Relaxed crystal structures

Sr3AlO4F (I4/mcm), relaxed in HSE06:
{"group": "I4/mcm", "cell": {"a": 6.761, "c": 11.145}, "sites": [["Sr", "4a", 0, 0, 0.25], ["Sr", "8h", 0.1681, 0.6681, 0], ["Al", "4b", 0, 0.5, 0.25], ["F", "4c", 0, 0, 0], ["O", "16l", 0.1422, 0.6422, 0.6482]]}

Sr3SiO5 (P4/ncc), relaxed in HSE06:
{"group": "P4/ncc", "origin": 2, "cell": {"a": 7.04, "c": 10.734}, "sites": [["Sr", "8f", 0.9456, 0.0544, 0.25], ["Sr", "4c", 0.25, 0.25, 0.987], ["Si", "4b", 0.75, 0.25, 0], ["O", "4c", 0.25, 0.25, 0.2141], ["O", "16g", 0.9147, 0.1662, 0.9079]]}

Sr3Lu2Si3O12 (Ia-3d), relaxed in HSE06:
{"group": "Ia-3d", "cell": {"a": 12.77}, "sites": [["Sr", "24c", 0.125, 0, 0.25], ["Lu", "16a", 0, 0, 0], ["Si", "24d", 0.375, 0, 0.25], ["O", "96h", 0.0442, 0.0477, 0.661]]}

Sr3GeO5 (P4/ncc), relaxed in HSE06:
{"group": "P4/ncc", "origin": 2, "cell": {"a": 7.232, "c": 10.986}, "sites": [["Sr", "8f", 0.9578, 0.0422, 0.25], ["Sr", "4c", 0.25, 0.25, 0.9823], ["Ge", "4b", 0.75, 0.25, 0], ["O", "4c", 0.25, 0.25, 0.2019], ["O", "16g", 0.9302, 0.1855, 0.902]]}
